Relaxed surfaces of OS4Cd5 (I-4)

Miller indices refer to the conventional cell with roughly a = 9.0 Å, c = 5.7 Å. A slab's termination, or an adsorbate's site, needn't be the most stable one. Unless it was free, the lattice is the bulk crystal's, which may come from another functional.

A (210) slab (20 Cd, 4 O and 16 S atoms), relaxed in r2SCAN:
40
Lattice="5.7057 0 0 0 20.1606 0 0 0 20.7948" pbc="T T F"
S 2.872 14.076 6.968
S 2.901 18.164 7.104
S 2.92 2.194 7.229
S 2.876 5.989 7.22
O 2.995 10.035 7.742
Cd 3.832 11.945 7.704
Cd 4.107 16.091 7.68
Cd 4.038 0.074 7.768
Cd 3.832 8.131 7.898
Cd 4.245 4.109 8.072
Cd 1.531 14.139 9.106
Cd 1.418 2.234 9.255
Cd 1.4 5.829 9.265
Cd 1.54 10.025 9.329
S 0.08 12.077 9.282
Cd 1.751 18.211 9.328
S 0.139 0.036 9.483
O 0.116 4.026 9.538
S 0.067 7.977 9.502
S 0.129 16.232 9.461
S 2.992 1.98 11.312
S 2.981 5.945 11.334
S 2.92 14.199 11.293
O 2.969 18.15 11.257
Cd 4.604 3.966 11.467
S 2.933 10.1 11.513
Cd 4.393 12.151 11.466
Cd 4.253 16.348 11.53
Cd 4.271 19.943 11.54
Cd 4.384 8.037 11.689
Cd 1.392 18.068 12.723
Cd 0.979 14.046 12.897
Cd 1.185 1.942 13.027
Cd 1.254 6.086 13.114
Cd 0.979 10.231 13.091
O 0.142 12.142 13.052
S 0.023 16.188 13.575
S 0.067 19.983 13.566
S 0.048 4.012 13.691
S 0.019 8.101 13.826

A (210) slab with H added as an adsorbate (20 Cd, 1 H, 4 O and 16 S atoms, net moment 0.2 μB), relaxed in r2SCAN with the first 20 atoms held:
41
Lattice="5.7057 0 0 0 20.1606 0 0 0 20.7948" pbc="T T F"
S 2.872 14.076 5.718
S 2.901 18.164 5.854
S 2.92 2.194 5.979
S 2.876 5.989 5.97
Cd 4.107 16.091 6.43
Cd 4.038 0.074 6.518
O 2.995 10.035 6.492
Cd 3.832 11.945 6.454
Cd 3.832 8.131 6.648
Cd 4.245 4.109 6.822
Cd 1.531 14.139 7.856
Cd 1.418 2.234 8.005
Cd 1.4 5.829 8.015
S 0.08 12.077 8.032
Cd 1.54 10.025 8.079
Cd 1.751 18.211 8.078
S 0.139 0.036 8.233
S 0.129 16.232 8.211
O 0.116 4.026 8.288
S 0.067 7.977 8.252
S 2.961 14.194 10.049
O 2.938 18.167 10.027
S 2.961 1.999 10.086
S 2.944 5.946 10.124
Cd 4.604 3.962 10.202
Cd 4.425 12.154 10.154
S 2.97 10.12 10.278
Cd 4.256 16.42 10.267
Cd 4.255 19.972 10.281
Cd 4.39 7.99 10.425
Cd 1.374 18.151 11.505
Cd 1.037 14.227 11.585
Cd 1.162 1.947 11.803
Cd 1.074 10.05 11.844
Cd 1.222 6.023 11.911
O 0.195 12.147 11.957
S 5.666 16.243 12.37
S 0.001 20.01 12.357
S 5.678 3.992 12.48
S 5.652 8.051 12.63
H 5.338 12.198 12.746

A (210) slab with H added as an adsorbate (20 Cd, 1 H, 4 O and 16 S atoms), relaxed in r2SCAN with the first 20 atoms held:
41
Lattice="5.7057 0 0 0 20.1606 0 0 0 20.7948" pbc="T T F"
S 2.872 14.076 5.718
S 2.901 18.164 5.854
S 2.92 2.194 5.979
S 2.876 5.989 5.97
Cd 4.107 16.091 6.43
Cd 4.038 0.074 6.518
O 2.995 10.035 6.492
Cd 3.832 11.945 6.454
Cd 3.832 8.131 6.648
Cd 4.245 4.109 6.822
Cd 1.531 14.139 7.856
Cd 1.418 2.234 8.005
Cd 1.4 5.829 8.015
S 0.08 12.077 8.032
Cd 1.54 10.025 8.079
Cd 1.751 18.211 8.078
S 0.139 0.036 8.233
S 0.129 16.232 8.211
O 0.116 4.026 8.288
S 0.067 7.977 8.252
O 2.924 18.172 10.03
S 2.954 2 10.087
S 2.935 5.937 10.132
Cd 4.391 12.146 10.149
S 2.956 14.202 10.078
Cd 4.605 3.953 10.2
S 2.972 10.092 10.312
Cd 4.254 16.442 10.262
Cd 4.251 19.972 10.279
Cd 4.405 7.963 10.424
H 1.206 12.071 10.771
O 0.558 12.129 11.492
Cd 1.373 18.185 11.522
Cd 1.033 14.359 11.647
Cd 1.164 1.933 11.81
Cd 1.228 5.972 11.928
Cd 1.085 9.915 11.925
S 5.607 16.305 12.418
S 5.679 20.021 12.375
S 5.657 3.965 12.49
S 5.604 7.971 12.677

A (210) slab with H added as an adsorbate (20 Cd, 1 H, 4 O and 16 S atoms), relaxed in r2SCAN with the first 20 atoms held:
41
Lattice="5.7057 0 0 0 20.1606 0 0 0 20.7948" pbc="T T F"
S 2.872 14.076 5.718
S 2.901 18.164 5.854
S 2.92 2.194 5.979
S 2.876 5.989 5.97
Cd 4.107 16.091 6.43
Cd 4.038 0.074 6.518
O 2.995 10.035 6.492
Cd 3.832 11.945 6.454
Cd 3.832 8.131 6.648
Cd 4.245 4.109 6.822
Cd 1.531 14.139 7.856
Cd 1.418 2.234 8.005
Cd 1.4 5.829 8.015
S 0.08 12.077 8.032
Cd 1.54 10.025 8.079
Cd 1.751 18.211 8.078
S 0.139 0.036 8.233
S 0.129 16.232 8.211
O 0.116 4.026 8.288
S 0.067 7.977 8.252
O 2.978 18.105 10.006
S 3.057 2.005 10.084
S 2.874 14.188 10.091
Cd 4.644 4.058 10.194
S 2.924 5.947 10.151
Cd 4.38 12.141 10.207
Cd 4.194 19.901 10.165
S 2.903 10.103 10.278
Cd 4.285 16.29 10.252
Cd 4.362 8.044 10.418
Cd 1.549 17.68 11.517
Cd 0.958 14.016 11.715
Cd 1.345 2.324 11.778
O 0.078 12.139 11.844
Cd 1.2 6.179 11.919
Cd 0.959 10.243 11.854
S 0.394 20.053 12.03
S 5.62 16.15 12.437
S 5.646 4.097 12.55
S 5.633 8.154 12.618
H 5.467 19.922 13.21
